Relaxed point defects in Ag2CdSnSe3S (Cm)

Each is one defect in a periodic cell, named by the atoms that it adds and removes. Nearby atoms may have rearranged, and its site needn't be the most stable one. Unless it was free, the lattice is the bulk crystal's, which may come from another functional.

One interstitial S atom (Ag12Cd6S7Se18Sn6), relaxed in r2SCAN+rVV10:
49
Lattice="4.1094 8.3996 -6.1159 4.1803 8.3996 6.1154 8.2898 -8.3996 -0.0004" pbc="T T T"
S 8.189 4.249 -4.527
S 4.129 8.357 -4.535
Cd 10.365 4.205 -3.165
Sn 10.439 -0.012 -3.139
Sn 6.227 4.195 -3.087
Sn 10.26 8.408 -3.094
Cd 6.507 -0.036 -3.042
Cd 6.186 8.345 -3.021
Se 10.161 -2.061 -1.666
Se 10.218 2.027 -1.62
Se 2.144 2.063 -1.611
Se 6.24 2.147 -1.566
Se 10.359 6.35 -1.591
Se 6.261 10.549 -1.552
Se 10.377 10.479 -1.615
Se 6.272 -2.177 -1.493
Se 14.346 6.144 -1.526
Se 6.098 6.175 -1.48
Ag 4.026 -2.357 -0.163
Ag 12.289 2.483 -0.209
Ag 3.859 5.682 -0.17
Ag 8.247 6.537 -0.052
Ag 8.351 -6.56 -0.043
Ag 4.173 1.945 0.045
Ag 8.166 14.867 -0.045
Ag 12.316 6.07 0.145
Ag 8.347 10.331 0.05
Ag 12.376 10.692 0.087
Ag 8.29 -2.044 0.235
Ag 8.222 2.065 0.152
Se 5.058 8.636 0.92
Se 12.667 8.393 1.341
Se 8.444 -4.337 1.442
Se 8.425 4.311 1.442
Se 8.444 12.629 1.381
Se 4.152 -0.215 1.471
S 8.077 0.029 1.555
S 4.122 3.921 1.566
S 12.359 4.109 1.631
S 8.642 8.389 1.583
S 11.868 -1.062 1.908
Cd 6.238 4.26 2.947
Sn 6.632 8.48 2.94
Cd 6.291 12.593 2.916
Sn 2.18 4.16 3.008
Cd 10.057 0.087 3.132
Sn 10.398 4.22 3.054
Se 6.153 6.457 4.435
Se 10.376 2.206 4.616

One interstitial S atom (Ag12Cd6S7Se18Sn6, charge +2), loosely relaxed in r2SCAN+rVV10:
49
Lattice="4.1094 8.3996 -6.1159 4.1803 8.3996 6.1154 8.2898 -8.3996 -0.0004" pbc="T T T"
S 12.315 0.181 -4.574
S 8.212 4.184 -4.604
Cd 10.343 4.191 -3.193
Cd 6.171 8.363 -3.191
Sn 10.379 0.008 -3.101
Sn 6.263 4.178 -3.148
S 13.071 6.998 -2.146
Se 6.107 -2.006 -1.561
Se 10.413 -2.045 -1.596
Se 1.959 2.07 -1.597
Se 10.384 2.071 -1.608
Se 6.211 2.171 -1.61
Se 6.207 6.235 -1.627
Se 10.227 6.37 -1.564
Se 6.121 10.444 -1.553
Se 10.396 10.43 -1.584
Se 14.897 5.972 -1.494
Ag 8.262 -1.851 -0.142
Ag 4.085 2.123 -0.105
Ag 8.296 2.126 -0.058
Ag 8.256 10.251 -0.104
Ag 3.963 -2.28 -0.038
Ag 4.167 6.007 0.009
Ag 12.452 6.005 -0.048
Ag 8.169 6.524 0.046
Ag 8.216 -6.215 0.068
Ag 12.359 2.18 0.133
Ag 12.418 10.53 0.092
Ag 8.567 14.852 0.457
Se 8.431 -4.003 1.444
Se 4.208 -0.051 1.376
S 8.128 0.113 1.382
Se 8.404 4.291 1.408
Se 4.202 8.29 1.398
Se 12.566 8.292 1.411
Se 8.418 12.472 1.397
S 4.137 4.049 1.499
S 12.361 4.212 1.571
S 8.175 8.448 1.606
Cd 10.31 0.616 2.634
Sn 6.21 0.064 2.93
Sn 2.173 3.951 2.911
Cd 6.245 4.159 2.95
Cd 10.38 8.469 2.909
Sn 10.375 4.396 3.021
Sn 6.192 8.421 3.025
Cd 6.27 12.612 2.958
Se 10.362 2.36 4.538
Se 6.084 6.326 4.493

One interstitial S atom (Ag12Cd6S7Se18Sn6, charge +1, atomic moments summing to 0.7 μB), loosely relaxed in r2SCAN+rVV10:
49
Lattice="4.1094 8.3996 -6.1159 4.1803 8.3996 6.1154 8.2898 -8.3996 -0.0004" pbc="T T T"
S 11.224 0.067 -5.079
S 4.99 8.399 -5.103
S 8.153 4.21 -4.538
Sn 6.198 4.222 -3.092
Cd 10.261 4.207 -3.114
Sn 9.96 0.041 -2.942
Cd 6.411 8.412 -2.943
Se 2.217 2.119 -1.734
Se 6.179 -2.133 -1.563
Se 14.477 6.235 -1.582
Se 10.354 6.374 -1.587
Se 10.374 10.474 -1.613
Se 10.321 -2.027 -1.538
Se 10.373 2.083 -1.52
Se 6.178 2.197 -1.549
Se 6.142 6.231 -1.524
Se 6.171 10.606 -1.533
Ag 8.422 -6.216 -0.225
Ag 8.424 14.658 -0.245
Ag 8.262 1.935 0.031
Ag 12.394 6.27 0.045
Ag 8.265 6.46 -0.004
Ag 8.3 10.469 -0.007
Ag 12.41 10.659 0.037
Ag 4.123 -2.245 0.066
Ag 8.228 -2.014 0.076
Ag 4.127 2.218 0.087
Ag 12.437 2.298 0.113
Ag 4.081 6.186 0.096
Se 12.457 0.038 1.419
Se 8.397 4.214 1.354
S 8.144 8.463 1.448
Se 8.384 12.676 1.423
Se 8.323 -4.239 1.467
Se 4.326 -0.006 1.45
S 12.327 4.293 1.548
Se 12.214 8.463 1.493
S 8.269 -0.012 1.558
S 4.026 4.201 1.557
Cd 6.223 4.154 2.863
Cd 14.472 4.313 2.899
Sn 6.218 8.436 2.917
Sn 10.361 -4.202 2.999
Sn 6.328 0.01 3.012
Cd 10.355 0.031 3.02
Sn 10.355 4.264 2.979
Cd 10.087 8.434 3.056
Se 6.401 6.346 4.359
Se 10.375 2.231 4.521
